Relaxed structures from a DFT study of atomic P adsorbed on Si-terminated tetragonal MoSi2(112)

They can include metastable forms and reference structures, such as a clean host or a free molecule. Learned potentials proposed many of the starting structures, and made any amorphous part.

A slab (Mo24PSi60), relaxed in rev-vdW-DF2 with the first 48 atoms held:
85
Lattice="12.8556 0 0 -3.222 9.6417 0 0 0 22.5" pbc="T T F"
Si 3.178 3.18 6
Si 9.606 3.18 6
Si -0.039 6.394 6
Si 6.389 6.394 6
Si 3.172 9.608 6
Si 9.6 9.608 6
Si 5.609 2.397 6.673
Si 12.036 2.397 6.673
Si 2.392 5.611 6.673
Si 8.82 5.611 6.673
Si -0.825 8.825 6.673
Si 5.603 8.825 6.673
Mo 1.581 1.583 7.321
Mo 8.009 1.583 7.321
Mo 4.793 4.797 7.321
Mo 11.22 4.797 7.321
Mo 1.576 8.011 7.321
Mo 8.004 8.011 7.321
Si 3.982 0.769 7.968
Si 10.41 0.769 7.968
Si 0.765 3.983 7.968
Si 7.193 3.983 7.968
Si 3.977 7.197 7.968
Si 10.404 7.197 7.968
Si 3.196 3.199 8.641
Si 9.624 3.199 8.641
Si -0.02 6.413 8.641
Si 6.407 6.413 8.641
Si 3.191 9.627 8.641
Si 9.619 9.627 8.641
Mo 5.597 2.385 9.289
Mo 12.024 2.385 9.289
Mo 2.38 5.599 9.289
Mo 8.808 5.599 9.289
Mo -0.836 8.813 9.289
Mo 5.591 8.813 9.289
Si 1.57 1.571 9.937
Si 7.997 1.571 9.937
Si 4.781 4.785 9.937
Si 11.209 4.785 9.937
Si 1.564 7.999 9.937
Si 7.992 7.999 9.937
Si 4 0.787 10.609
Si 10.428 0.787 10.609
Si 0.784 4.001 10.609
Si 7.212 4.001 10.609
Si 3.995 7.215 10.609
Si 10.423 7.215 10.609
Mo 3.192 3.19 11.276
Mo 9.615 3.195 11.271
Mo -0.014 6.402 11.323
Mo 6.397 6.403 11.256
Mo 3.177 9.616 11.267
Mo 9.604 9.622 11.256
Si 12.048 2.388 11.831
Si 5.603 8.833 11.844
Si 5.607 2.392 11.854
Si 2.384 5.612 11.919
Si 8.822 5.607 11.853
Si -0.822 8.83 11.857
Si 4.823 4.801 12.628
Si 1.562 1.599 12.706
Si 8.004 1.578 12.719
Si 11.201 4.813 12.724
Si 1.6 8.031 12.706
Si 7.977 8.012 12.714
Mo 4.017 0.809 13.17
Mo 10.437 0.802 13.17
Mo 0.807 3.997 13.199
Mo 7.223 4.029 13.179
Mo 4.032 7.236 13.16
Mo 10.413 7.252 13.157
Si 12.776 0.016 13.849
Si 3.201 3.162 13.872
Si 9.556 3.233 13.872
Si 6.357 6.406 13.857
Si -0.162 6.543 13.9
Si 3.184 9.597 13.865
Si 5.741 2.358 14.339
Si 11.886 2.608 14.28
Si 8.723 5.838 14.347
Si 5.635 8.88 14.327
Si -0.992 9.106 14.345
Si 2.744 5.476 14.439
P 0.76 5.307 15.471

A slab (Mo24PSi60), relaxed in rev-vdW-DF2 with the first 48 atoms held:
85
Lattice="12.8556 0 0 -3.222 9.6417 0 0 0 22.5" pbc="T T F"
Si 3.178 3.18 6
Si 9.606 3.18 6
Si -0.039 6.394 6
Si 6.389 6.394 6
Si 3.172 9.608 6
Si 9.6 9.608 6
Si 5.609 2.397 6.673
Si 12.036 2.397 6.673
Si 2.392 5.611 6.673
Si 8.82 5.611 6.673
Si -0.825 8.825 6.673
Si 5.603 8.825 6.673
Mo 1.581 1.583 7.321
Mo 8.009 1.583 7.321
Mo 4.793 4.797 7.321
Mo 11.22 4.797 7.321
Mo 1.576 8.011 7.321
Mo 8.004 8.011 7.321
Si 3.982 0.769 7.968
Si 10.41 0.769 7.968
Si 0.765 3.983 7.968
Si 7.193 3.983 7.968
Si 3.977 7.197 7.968
Si 10.404 7.197 7.968
Si 3.196 3.199 8.641
Si 9.624 3.199 8.641
Si -0.02 6.413 8.641
Si 6.407 6.413 8.641
Si 3.191 9.627 8.641
Si 9.619 9.627 8.641
Mo 5.597 2.385 9.289
Mo 12.024 2.385 9.289
Mo 2.38 5.599 9.289
Mo 8.808 5.599 9.289
Mo -0.836 8.813 9.289
Mo 5.591 8.813 9.289
Si 1.57 1.571 9.937
Si 7.997 1.571 9.937
Si 4.781 4.785 9.937
Si 11.209 4.785 9.937
Si 1.564 7.999 9.937
Si 7.992 7.999 9.937
Si 4 0.787 10.609
Si 10.428 0.787 10.609
Si 0.784 4.001 10.609
Si 7.212 4.001 10.609
Si 3.995 7.215 10.609
Si 10.423 7.215 10.609
Mo 3.196 3.182 11.287
Mo 9.616 3.198 11.294
Mo -0.035 6.407 11.264
Mo 6.396 6.404 11.273
Mo 3.18 9.615 11.268
Mo 9.624 9.622 11.286
Si 5.599 2.401 11.862
Si 12.043 2.384 11.865
Si 2.372 5.616 11.854
Si 8.825 5.61 11.858
Si -0.822 8.817 11.87
Si 5.595 8.828 11.854
Si 1.61 1.552 12.591
Si 8 1.558 12.709
Si 4.817 4.795 12.682
Si 11.214 4.82 12.681
Si 1.582 7.978 12.718
Si 7.986 7.994 12.69
Mo 0.809 3.991 13.138
Mo 4.036 0.796 13.166
Mo 10.439 0.795 13.156
Mo 7.22 4.033 13.184
Mo -2.4 7.244 13.189
Mo 4.02 7.243 13.179
Si 3.21 3.118 13.922
Si 9.52 3.197 13.883
Si 0.015 6.3 13.883
Si 6.386 6.404 13.874
Si 3.202 9.57 13.866
Si 9.555 9.602 13.874
Si 11.804 2.689 14.344
Si 2.686 5.462 14.321
Si 5.868 2.266 14.352
Si 8.784 5.802 14.351
Si -0.458 8.616 14.351
Si 5.745 8.825 14.353
P 1.047 2.037 14.99

A slab (Mo24PSi60), relaxed in rev-vdW-DF2 with the first 48 atoms held:
85
Lattice="12.8556 0 0 -3.222 9.6417 0 0 0 22.5" pbc="T T F"
Si 3.178 3.18 6
Si 9.606 3.18 6
Si -0.039 6.394 6
Si 6.389 6.394 6
Si 3.172 9.608 6
Si 9.6 9.608 6
Si 5.609 2.397 6.673
Si 12.036 2.397 6.673
Si 2.392 5.611 6.673
Si 8.82 5.611 6.673
Si -0.825 8.825 6.673
Si 5.603 8.825 6.673
Mo 1.581 1.583 7.321
Mo 8.009 1.583 7.321
Mo 4.793 4.797 7.321
Mo 11.22 4.797 7.321
Mo 1.576 8.011 7.321
Mo 8.004 8.011 7.321
Si 3.982 0.769 7.968
Si 10.41 0.769 7.968
Si 0.765 3.983 7.968
Si 7.193 3.983 7.968
Si 3.977 7.197 7.968
Si 10.404 7.197 7.968
Si 3.196 3.199 8.641
Si 9.624 3.199 8.641
Si -0.02 6.413 8.641
Si 6.407 6.413 8.641
Si 3.191 9.627 8.641
Si 9.619 9.627 8.641
Mo 5.597 2.385 9.289
Mo 12.024 2.385 9.289
Mo 2.38 5.599 9.289
Mo 8.808 5.599 9.289
Mo -0.836 8.813 9.289
Mo 5.591 8.813 9.289
Si 1.57 1.571 9.937
Si 7.997 1.571 9.937
Si 4.781 4.785 9.937
Si 11.209 4.785 9.937
Si 1.564 7.999 9.937
Si 7.992 7.999 9.937
Si 4 0.787 10.609
Si 10.428 0.787 10.609
Si 0.784 4.001 10.609
Si 7.212 4.001 10.609
Si 3.995 7.215 10.609
Si 10.423 7.215 10.609
Mo 3.185 3.188 11.268
Mo 9.629 3.194 11.285
Mo -0.021 6.395 11.285
Mo 6.399 6.413 11.294
Mo 3.18 9.617 11.274
Mo 9.604 9.62 11.265
Si 5.601 2.4 11.854
Si 12.038 2.39 11.868
Si 2.383 5.616 11.862
Si 8.826 5.598 11.865
Si -0.842 8.829 11.855
Si 5.609 8.824 11.858
Si 11.25 4.767 12.596
Si 1.587 1.55 12.717
Si 7.991 1.567 12.69
Si 4.781 4.772 12.708
Si 1.598 8.008 12.687
Si 7.997 8.034 12.683
Mo -2.405 7.204 13.141
Mo 4.025 0.815 13.179
Mo 10.461 0.818 13.189
Mo 0.819 4.012 13.166
Mo 7.222 4.007 13.155
Mo 4.004 7.246 13.185
Si 3.207 3.147 13.865
Si 9.562 3.182 13.873
Si 0.001 6.341 13.912
Si 6.301 6.409 13.883
Si 9.653 9.516 13.883
Si 3.168 9.62 13.875
Si -0.457 2.193 14.348
Si 8.582 5.904 14.345
Si -0.542 8.686 14.325
Si 5.56 9.024 14.35
Si 5.739 2.409 14.352
Si 2.642 5.487 14.354
P 10.674 5.254 14.997
